Relaxed surfaces of ZnZrNb2O8 (C2/c)

Miller indices refer to the conventional cell with roughly a = 9.6 Å, b = 11.4 Å, c = 5.0 Å, beta = 91.2°. A slab's termination, or an adsorbate's site, needn't be the most stable one. Unless it was free, the lattice is the bulk crystal's, which may come from another functional.

A (010) slab (8 Nb, 32 O, 4 Zn and 4 Zr atoms), relaxed in r2SCAN+rVV10:
48
Lattice="5.0474 0 0 0.4462 9.6357 0 0 0 24.9975" pbc="T T F"
O 2.239 1.215 7.595
O 0.189 3.535 7.562
O 2.781 6.101 7.562
O 0.731 8.421 7.595
Zn 3.786 0 8.053
Zr 4.009 4.818 8.543
Nb 1.192 2.282 8.608
Nb 1.778 7.353 8.608
O 4.659 1.31 9.197
O 3.358 8.326 9.197
O 2.537 3.614 9.281
O 0.433 6.022 9.281
O 5.106 3.565 10.212
O 2.911 6.071 10.212
O 2.101 1.36 10.354
O 0.869 8.276 10.354
Nb 3.731 2.188 10.857
Nb 4.287 7.447 10.857
Zr 1.485 4.818 11.141
Zn 1.262 0 11.606
O 3.022 3.626 11.883
O 4.996 6.01 11.883
O 4.623 1.107 12.043
O 3.394 8.529 12.043
O 0.648 3.711 12.954
O 2.322 5.925 12.954
O 2.249 1.192 13.115
O 0.721 8.443 13.115
Zn 4.009 4.818 13.391
Zr 3.786 0 13.856
Nb 1.54 2.629 14.14
Nb 1.43 7.006 14.14
O 3.169 3.458 14.643
O 4.848 6.178 14.643
O 0.165 1.253 14.786
O 2.805 8.383 14.786
O 2.733 1.204 15.717
O 5.284 8.432 15.717
O 0.612 3.508 15.8
O 2.358 6.128 15.8
Nb 4.078 2.535 16.389
Nb 3.939 7.1 16.389
Zr 1.262 0 16.455
Zn 1.485 4.818 16.944
O 5.082 1.283 17.435
O 3.032 3.603 17.402
O 4.986 6.033 17.402
O 2.935 8.352 17.435

A (110) slab (8 Nb, 32 O, 4 Zn and 4 Zr atoms), relaxed in r2SCAN+rVV10 with the first 24 atoms held:
48
Lattice="5.0474 0 0 0.2231 7.2861 0 0 0 30.7739" pbc="T T F"
O 4.995 5.575 12.297
O 2.606 2.022 12.424
Zr 1.485 4.212 12.677
Nb 1.212 0.652 13.001
O 0.082 2.686 13.009
O 2.321 6.327 13.049
O 4.626 0.451 14.007
O 3.022 4.006 14.077
Zn 4.009 5.891 14.157
Nb 3.736 2.285 14.44
O 0.649 4.846 14.728
O 2.102 1.312 14.767
O 4.622 2.44 16.045
O 3.169 5.974 16.007
Nb 1.535 5.001 16.334
Zn 1.262 1.395 16.617
O 2.249 3.28 16.697
O 0.645 6.835 16.767
O 2.949 0.96 17.725
O 0.141 4.6 17.765
Nb 4.058 6.634 17.773
Zr 3.786 3.074 18.096
O 2.665 5.264 18.35
O 0.275 1.711 18.477
O 1.088 3.762 7.52
O 3.469 5.041 8.824
Nb 1.832 4.037 9.025
O 2.593 2.209 9.398
O 0.995 5.983 9.516
Zn 1.694 0.418 9.642
Nb 4.366 5.631 10.433
O 3.391 0.053 10.517
O 0.384 3.655 10.469
Zr 3.969 2.225 10.955
O 0.575 0.911 11.208
O 2.962 4.255 11.187
O 2.308 3.031 19.587
O 4.695 6.375 19.566
Zr 1.301 5.061 19.819
Nb 0.904 1.655 20.341
O 4.886 3.631 20.305
O 1.879 7.233 20.257
Zn 3.577 6.868 21.132
O 4.275 1.304 21.258
O 2.678 5.077 21.376
Nb 3.439 3.249 21.749
O 1.801 2.245 21.95
O 4.183 3.525 23.254

A (010) slab (12 Nb, 48 O, 6 Zn and 6 Zr atoms), relaxed in r2SCAN+rVV10 with the first 34 atoms held:
72
Lattice="5.0474 0 0 0.4462 9.6357 0 0 0 30.4633" pbc="T T F"
Zn 1.262 0 11.626
O 3.022 3.632 11.905
O 4.995 6.004 11.905
O 4.622 1.119 12.032
O 3.396 8.516 12.032
O 0.649 3.698 12.966
O 2.321 5.937 12.966
O 2.249 1.186 13.093
O 0.721 8.449 13.093
Zn 4.009 4.818 13.372
Zr 3.786 0 13.863
Nb 1.535 2.597 14.143
Nb 1.435 7.039 14.143
O 3.169 3.485 14.657
O 4.849 6.151 14.657
O 0.141 1.257 14.789
O 2.829 8.378 14.789
O 2.665 1.257 15.674
O 5.353 8.378 15.674
O 0.645 3.485 15.806
O 2.325 6.151 15.806
Nb 4.058 2.597 16.32
Nb 3.959 7.039 16.32
Zr 1.262 0 16.6
Zn 1.485 4.818 17.092
O 4.772 1.186 17.371
O 3.245 8.449 17.371
O 3.172 3.698 17.497
O 4.845 5.937 17.497
O 2.098 1.119 18.432
O 0.872 8.516 18.432
O 0.498 3.632 18.559
O 2.472 6.004 18.559
Zn 3.786 0 18.837
O 2.237 1.216 7.598
O 0.193 3.541 7.57
O 2.777 6.095 7.57
O 0.733 8.419 7.598
Zn 3.786 0 8.057
Nb 1.191 2.282 8.614
Zr 4.009 4.818 8.55
Nb 1.778 7.354 8.614
O 4.653 1.316 9.196
O 3.364 8.319 9.196
O 2.539 3.611 9.294
O 0.43 6.024 9.294
O 5.104 3.57 10.22
O 2.913 6.065 10.22
O 2.095 1.36 10.355
O 0.875 8.275 10.355
Nb 3.722 2.197 10.856
Nb 4.295 7.439 10.856
Zr 1.485 4.818 11.156
Zr 4.009 4.818 19.308
Nb 1.199 2.197 19.608
Nb 1.771 7.439 19.608
O 4.619 1.36 20.108
O 3.399 8.275 20.108
O 2.581 3.57 20.243
O 0.389 6.065 20.243
O 5.063 3.611 21.17
O 2.954 6.024 21.17
O 2.129 1.316 21.267
O 0.841 8.319 21.267
Nb 3.715 2.282 21.849
Nb 4.302 7.354 21.849
Zr 1.485 4.818 21.913
Zn 1.262 0 22.406
O 4.76 1.216 22.865
O 2.717 3.541 22.894
O 5.301 6.095 22.894
O 3.257 8.419 22.865
